Relaxed structures: P-3m1 SrMg2Sb2(0001) on I4/mmm Bi2O2Se(103)

7 cells of SrMg2Sb2(0001) on 4 of Bi2O2Se(103), with [1-100] along [010]; the film is strained by +2.4% and −4.8% in the plane and +1.0% along its normal. The learned potential PET-MAD placed the film on the substrate, for up to three pairs of terminations. DFT then relaxed up to 6 Å on each side of the interface, with the rest of the substrate held and the rest of the film rigid, and the same atoms of each slab alone.

The strained slab of P-3m1 SrMg2Sb2(0001) alone (42 Mg, 42 Sb and 21 Sr atoms), relaxed in r2SCAN+rVV10:
105
Lattice="7.769 0 0 -3.8845 16.8887 0 0 0 34.56" pbc="T T F"
Mg 6.29 1.627 6.667
Mg 2.406 4.04 6.67
Mg -1.479 6.452 6.669
Mg 2.407 8.865 6.671
Mg -1.479 11.277 6.669
Mg 2.406 13.691 6.671
Mg -1.48 16.103 6.673
Sb 1.175 1.627 7.277
Sb 5.06 4.037 7.271
Sb 1.175 6.452 7.274
Sb 5.06 8.864 7.273
Sb 1.176 11.275 7.274
Sb -2.71 13.688 7.273
Sb 1.177 16.104 7.272
Sr 3.761 1.621 9.401
Sr -0.123 4.034 9.402
Sr 3.762 6.447 9.402
Sr -0.123 8.859 9.403
Sr 3.762 11.273 9.401
Sr -0.124 13.683 9.402
Sr 3.761 16.098 9.403
Sb 6.389 1.625 11.419
Sb 2.505 4.038 11.419
Sb -1.38 6.45 11.419
Sb 2.504 8.863 11.419
Sb -1.38 11.276 11.419
Sb 2.505 13.688 11.419
Sb -1.38 16.101 11.419
Mg 1.26 1.625 12.339
Mg 5.144 4.037 12.339
Mg 1.26 6.45 12.339
Mg 5.144 8.863 12.339
Mg 1.26 11.275 12.339
Mg -2.625 13.688 12.339
Mg 1.26 16.101 12.339
Mg 6.336 1.623 14.324
Mg 2.452 4.036 14.324
Mg -1.433 6.448 14.324
Mg 2.452 8.861 14.324
Mg -1.433 11.274 14.324
Mg 2.452 13.686 14.324
Mg -1.433 16.099 14.324
Sb 1.209 1.625 15.244
Sb 5.094 4.037 15.244
Sb 1.209 6.45 15.244
Sb 5.094 8.863 15.244
Sb 1.209 11.275 15.244
Sb -2.675 13.688 15.244
Sb 1.209 16.101 15.244
Sr 3.799 1.624 17.283
Sr -0.086 4.037 17.283
Sr 3.799 6.45 17.283
Sr -0.086 8.862 17.283
Sr 3.799 11.275 17.283
Sr -0.086 13.688 17.283
Sr 3.799 16.1 17.283
Sb 6.389 1.625 19.321
Sb 2.505 4.038 19.321
Sb -1.38 6.45 19.321
Sb 2.504 8.863 19.321
Sb -1.38 11.276 19.321
Sb 2.505 13.688 19.321
Sb -1.38 16.101 19.321
Mg 1.26 1.625 20.241
Mg 5.144 4.037 20.241
Mg 1.26 6.45 20.241
Mg 5.144 8.863 20.241
Mg 1.26 11.275 20.241
Mg -2.625 13.688 20.241
Mg 1.26 16.101 20.241
Mg 6.336 1.623 22.226
Mg 2.452 4.036 22.226
Mg -1.433 6.448 22.226
Mg 2.452 8.861 22.226
Mg -1.433 11.274 22.226
Mg 2.452 13.686 22.226
Mg -1.433 16.099 22.226
Sb 1.209 1.625 23.146
Sb 5.094 4.037 23.146
Sb 1.209 6.45 23.146
Sb 5.094 8.863 23.146
Sb 1.209 11.275 23.146
Sb -2.675 13.688 23.146
Sb 1.209 16.101 23.146
Sr 3.834 1.626 25.163
Sr -0.051 4.039 25.163
Sr 3.834 6.452 25.163
Sr -0.051 8.864 25.163
Sr 3.834 11.277 25.163
Sr -0.051 13.69 25.163
Sr 3.834 16.102 25.163
Sb 6.419 1.625 27.294
Sb 2.535 4.037 27.294
Sb -1.35 6.45 27.294
Sb 2.535 8.862 27.294
Sb -1.35 11.275 27.294
Sb 2.535 13.688 27.294
Sb -1.35 16.101 27.294
Mg 1.3 1.626 27.893
Mg 5.184 4.039 27.893
Mg 1.3 6.451 27.893
Mg 5.184 8.864 27.893
Mg 1.3 11.277 27.893
Mg -2.584 13.689 27.893
Mg 1.3 16.102 27.893
